Relaxed structures from a DFT study of N at the asymmetric 35.4° grain boundary (1 -4 1)/(-11 -4 5) (Σ27) in L12 Al3Sc

They can include metastable forms and reference structures, such as a clean host or a free molecule. Learned potentials proposed many of the starting structures, and made any amorphous part.

The guest in the perfect crystal (Al108NSc36), relaxed in r2SCAN:
145
Lattice="14.7345 0 0 -5.6671 13.6011 0 4.5337 6.8005 12.2598" pbc="T T T"
Al 8.513 1.728 0.002
Sc 11.361 2.347 0.026
Sc 2.28 3.405 0
Al 5.109 3.966 -0.001
Sc 7.936 4.547 0.002
Al 10.777 5.121 0.007
Sc -1.126 5.675 0
Sc 4.542 6.791 0.002
Al 7.381 7.357 0.007
Sc 10.207 7.935 0.003
Sc 1.142 9.076 -0.001
Al 3.991 9.618 0.003
Sc 6.858 10.139 0.026
Sc -2.261 11.335 -0.001
Al 0.552 11.901 0.001
Sc 3.397 12.468 0.007
Al 6.311 13.049 0.121
Al 1.142 1.703 2.041
Al 3.972 2.265 2.043
Al 6.804 2.836 2.048
Al 12.476 3.989 2.049
Al 0.577 4.538 2.04
Al 3.406 5.099 2.045
Al 6.239 5.666 2.049
Al 11.91 6.813 2.046
Al 0.007 7.372 2.039
Al 2.841 7.935 2.046
Al 11.343 9.636 2.046
Al -0.563 10.199 2.043
Al 5.127 11.32 2.05
Al -3.957 12.472 2.044
Al -1.132 13.039 2.042
Al 13.047 1.161 2.054
Al 9.637 3.419 2.055
Al 9.075 6.234 2.051
Al 5.678 8.486 2.054
Al 8.515 9.054 2.055
Al 2.263 10.759 2.058
Al 7.954 11.883 2.056
Al 1.692 13.61 2.059
Al 4.551 14.191 2.051
Sc 11.341 2.276 4.093
Al 14.177 2.839 4.09
Sc 2.274 3.399 4.082
Al 5.103 3.969 4.088
Sc 7.929 4.532 4.091
Al 10.766 5.107 4.082
Sc 13.603 5.671 4.084
Al 1.705 6.235 4.081
Sc 4.536 6.801 4.087
Al 7.371 7.365 4.093
Sc 10.203 7.939 4.09
Al 13.038 8.507 4.083
Sc 1.138 9.069 4.083
Al 3.972 9.631 4.087
Sc 6.81 10.196 4.098
Al 9.643 10.77 4.093
Sc -2.258 11.341 4.085
Al 0.573 11.904 4.09
Sc 3.406 12.469 4.082
Al 6.239 13.036 4.086
Sc 9.072 13.602 4.085
Al -2.83 14.168 4.085
Sc 0 14.739 4.091
Al 2.834 15.306 4.086
Al 9.633 3.404 6.128
Al 12.461 3.968 6.115
Al 15.311 4.532 6.11
Al 3.398 5.103 6.127
Al 6.231 5.664 6.134
Al 9.063 6.236 6.127
Al 11.892 6.802 6.114
Al 14.743 7.374 6.109
Al 2.835 7.932 6.128
Al 5.666 8.5 6.135
Al 8.503 9.068 6.132
Al 11.333 9.642 6.126
Al -0.559 10.207 6.128
Al 2.275 10.769 6.128
Al 5.107 11.335 6.13
Al 7.937 11.906 6.133
Al 10.771 12.469 6.131
Al -1.129 13.034 6.13
Al 1.705 13.6 6.128
Al 4.537 14.168 6.125
Al 7.369 14.728 6.128
Al 10.204 15.301 6.127
Al -1.693 15.872 6.129
Al 1.135 16.436 6.131
Sc 13.571 5.663 8.094
Al 16.443 6.237 8.143
Al 13.024 8.503 8.148
Al 8.492 16.432 8.148
Sc 7.936 4.534 8.174
Al 10.757 5.101 8.157
Sc 4.532 6.8 8.177
Al 7.365 7.368 8.176
Sc 10.192 7.941 8.165
Sc 1.139 9.069 8.174
Al 3.973 9.64 8.177
Sc 6.806 10.202 8.171
Al 9.637 10.774 8.175
Sc 12.473 11.335 8.172
Al 0.575 11.905 8.17
Sc 3.408 12.475 8.167
Al 6.24 13.035 8.174
Sc 9.072 13.605 8.174
Al 11.907 14.167 8.173
Sc 0.006 14.734 8.168
Al 2.836 15.303 8.17
Sc 5.664 15.865 8.163
Sc 11.338 17.003 8.173
Al -0.562 17.567 8.179
Al 9.068 6.232 10.214
Al 11.898 6.804 10.19
Al 14.664 7.481 10.164
Al 2.86 7.959 10.214
Al 5.67 8.508 10.217
Al 8.506 9.069 10.216
Al 11.339 9.634 10.216
Al 14.176 10.23 10.225
Al 2.284 10.787 10.209
Al 5.111 11.341 10.215
Al 7.937 11.903 10.215
Al 10.77 12.46 10.215
Al 13.605 13.042 10.215
Al 1.711 13.605 10.214
Al 4.542 14.173 10.214
Al 7.374 14.739 10.217
Al 10.217 15.281 10.225
Al 13.056 15.86 10.212
Al 1.142 16.433 10.216
Al 3.97 17.006 10.214
Al 6.799 17.568 10.19
Al 9.616 18.011 10.167
Al 12.497 18.689 10.215
Al 0.571 19.265 10.218
N 9.581 19.603 11.075
Sc 4.538 6.803 12.258
Al 7.375 7.37 12.256
Sc 10.208 7.934 12.258
Al 3.99 9.651 12.258
Al 6.243 13.04 12.258
Al 2.844 15.305 12.258
Al 14.193 17.565 12.258
